Relaxed point defects in Cd3MgI8 (P63mc)

Each is one defect in a periodic cell, named by the atoms that it adds and removes. Nearby atoms may have rearranged, and its site needn't be the most stable one. Unless it was free, the lattice is the bulk crystal's, which may come from another functional.

Na in place of one Cd atom (Cd17I48Mg6Na, charge -1), relaxed in r2SCAN+rVV10:
72
Lattice="0 0 13.7876 12.6783 7.3198 0 0 14.6397 0" pbc="T T T"
Cd 2.039 6.098 0.018
Cd 6.327 6.074 -0.001
Cd 4.232 9.75 0.002
Cd 12.643 9.806 0
Cd 2.123 13.421 0.013
Cd 6.415 13.408 0.006
Mg 4.226 17.071 0.004
I 2.166 3.619 1.721
I 4.224 7.305 1.722
I 8.434 7.34 1.693
I 0.055 7.419 1.727
I 6.366 10.939 1.723
I 10.506 10.861 1.722
I 2.078 10.964 1.699
I 0.006 14.631 1.72
I 4.229 14.677 1.703
I 6.302 18.272 1.695
I 10.613 18.29 1.711
I 8.387 14.675 1.768
I 0.002 2.489 5.182
I 2.072 6.08 5.184
I 6.372 6.081 5.18
I 10.521 6.094 5.174
I 4.215 9.806 5.181
I 8.439 9.765 5.17
I 2.145 13.403 5.178
I 6.293 13.396 5.188
I 10.604 13.4 5.181
I 4.234 17.081 5.158
I 8.451 17.133 5.189
I 12.674 17.093 5.17
Cd 2.115 1.227 6.878
Mg -0.001 4.885 6.885
Cd 4.224 4.884 6.88
Mg 8.453 4.89 6.878
Cd 2.107 8.544 6.89
Cd 6.332 8.548 6.884
Cd 10.563 8.552 6.887
Mg 4.221 12.204 6.881
Cd 8.451 12.208 6.892
Cd 6.342 15.864 6.89
Cd 10.564 15.863 6.891
Cd 12.671 19.532 6.882
I 0.003 0.012 8.612
I 2.085 3.681 8.577
I 6.379 3.693 8.586
I 0.002 7.279 8.594
I 4.226 7.325 8.611
I 8.447 7.28 8.587
I 2.153 11.014 8.588
I 6.288 11.003 8.583
I 10.607 11.009 8.594
I 4.223 14.597 8.589
I 8.452 14.646 8.622
I 10.523 18.342 8.58
I 0.075 4.834 12.029
I 4.227 4.826 12.096
I 6.371 8.528 12.085
I 10.526 8.535 12.06
I 2.093 8.565 12.069
I 8.391 12.092 12.058
I 0.022 12.165 12.082
I 4.231 12.2 12.078
I 2.155 15.865 12.092
I 6.287 15.879 12.075
I 10.624 15.953 12.054
I 8.445 19.507 12.068
Mg 8.469 9.775 13.778
Na 10.563 13.406 13.785
Cd 8.492 17.011 13.775
Mg 12.663 17.046 13.775
Cd 10.568 20.729 13.784

Na in place of one Cd atom (Cd17I48Mg6Na, charge +1), relaxed in r2SCAN+rVV10:
72
Lattice="0 0 13.7876 12.6783 7.3198 0 0 14.6397 0" pbc="T T T"
Cd 6.382 6.099 0.042
Cd 2.071 13.424 0.04
Mg 4.283 16.985 0.021
Cd 4.182 9.693 0.097
I 10.512 10.91 1.649
I 0.043 0.057 1.745
I 2.216 3.64 1.699
I 4.124 7.215 1.743
I 8.403 7.411 1.72
I 1.971 10.886 1.736
I 6.367 11.004 1.708
I 4.341 14.592 1.698
I 6.419 18.163 1.692
I 10.59 18.494 1.687
I 11.98 14.802 1.976
I 9.254 14.8 2.051
I 4.243 17.073 5.14
I 2.027 6.09 5.179
I 6.373 6.071 5.168
I 10.516 6.109 5.194
I 4.205 9.803 5.151
I 8.444 9.783 5.18
I 12.673 9.825 5.191
I 2.149 13.397 5.166
I 6.341 13.416 5.181
I 8.474 17.142 5.237
I 12.637 17.091 5.216
I 10.609 13.357 5.338
Cd 4.239 4.878 6.861
Mg 8.455 4.909 6.909
Cd 2.105 8.538 6.898
Cd 6.321 8.542 6.858
Cd 10.563 8.564 6.905
Mg 4.209 12.198 6.857
Cd 2.117 15.859 6.854
Cd 6.34 15.858 6.911
Cd 12.664 19.556 6.906
Mg 0.02 4.86 6.964
Cd 8.426 12.177 6.984
Cd 10.562 15.871 7.003
I 0.017 0.03 8.62
I 2.124 3.668 8.578
I 4.218 7.31 8.607
I 8.429 7.303 8.59
I 2.139 11 8.582
I 6.237 10.99 8.585
I 4.225 14.58 8.585
I 6.388 18.322 8.596
I 10.523 18.371 8.629
I 0.024 7.274 8.656
I 10.614 10.985 8.667
I 8.438 14.644 8.682
I 4.449 4.684 12.004
I 0.21 4.769 11.961
I 8.466 5.035 11.965
I 10.516 8.617 12.029
I 4.004 12.037 11.998
I 8.252 12.036 11.967
I 12.658 19.593 12.014
I 6.274 8.534 12.126
I 2.233 15.84 12.113
I 10.608 16.02 12.065
I 6.423 15.766 12.171
I 1.928 8.469 12.262
Na 10.552 13.233 13.346
Cd 2.356 5.853 13.548
Cd 6.114 13.182 13.526
Cd 8.54 17.314 13.608
Mg 12.563 17.321 13.695
Cd 10.568 6.267 13.75
Mg 8.442 9.778 13.767
Cd 12.674 9.787 13.784

Na in place of one Cd atom (Cd17I48Mg6Na, atomic moments summing to 0.7 μB), relaxed in r2SCAN+rVV10:
72
Lattice="0 0 13.7876 12.6783 7.3198 0 0 14.6397 0" pbc="T T T"
Mg 4.221 2.436 -0.001
Cd 2.048 6.099 0.007
Cd 2.117 13.428 0
Na 10.559 13.426 0.021
I 2.161 3.623 1.716
I 4.228 7.309 1.724
I 8.434 7.337 1.687
I 12.677 7.317 1.72
I 0.065 7.424 1.731
I 6.36 10.938 1.715
I 10.509 10.853 1.728
I 2.081 10.976 1.697
I 4.216 14.683 1.69
I 6.301 18.276 1.697
I 10.61 18.289 1.712
I 8.363 14.681 1.781
I 0 2.488 5.183
I 2.069 6.078 5.19
I 6.372 6.079 5.18
I 10.52 6.091 5.175
I 4.214 9.806 5.18
I 8.437 9.764 5.172
I 2.143 13.402 5.177
I 6.291 13.394 5.192
I 10.601 13.398 5.183
I 4.23 17.078 5.158
I 8.45 17.135 5.193
I 12.67 17.091 5.171
Cd 2.113 1.225 6.88
Cd 4.223 4.883 6.881
Mg 8.451 4.89 6.882
Cd 2.106 8.544 6.89
Cd 6.331 8.547 6.883
Cd 10.562 8.549 6.887
Mg 4.219 12.202 6.883
Cd 8.449 12.206 6.894
Mg 12.675 12.204 6.888
Cd 6.34 15.863 6.891
Cd 10.563 15.862 6.894
Cd 12.67 19.532 6.882
I 0.001 0.01 8.609
I 2.083 3.681 8.58
I 6.377 3.692 8.589
I 4.226 7.326 8.607
I 8.446 7.279 8.587
I 2.148 11.012 8.588
I 6.287 11.001 8.585
I 10.605 11.008 8.595
I 4.221 14.597 8.589
I 8.451 14.646 8.622
I 12.677 14.6 8.598
I 10.523 18.342 8.583
I 0.061 4.842 12.021
I 2.144 1.24 12.082
I 4.227 4.831 12.09
I 6.366 8.532 12.083
I 10.521 8.537 12.063
I 2.082 8.573 12.068
I 8.393 12.105 12.062
I 0.013 12.174 12.081
I 4.221 12.205 12.065
I 6.28 15.882 12.071
I 10.616 15.965 12.052
I 8.441 19.51 12.056
Cd 6.326 6.083 13.784
Cd 4.222 9.751 13.785
Mg 8.461 9.779 13.775
Cd 12.643 9.806 13.783
Cd 6.395 13.404 13.785
Cd 8.477 17.017 13.779
Mg 12.666 17.055 13.779
Cd 10.561 20.731 13.781
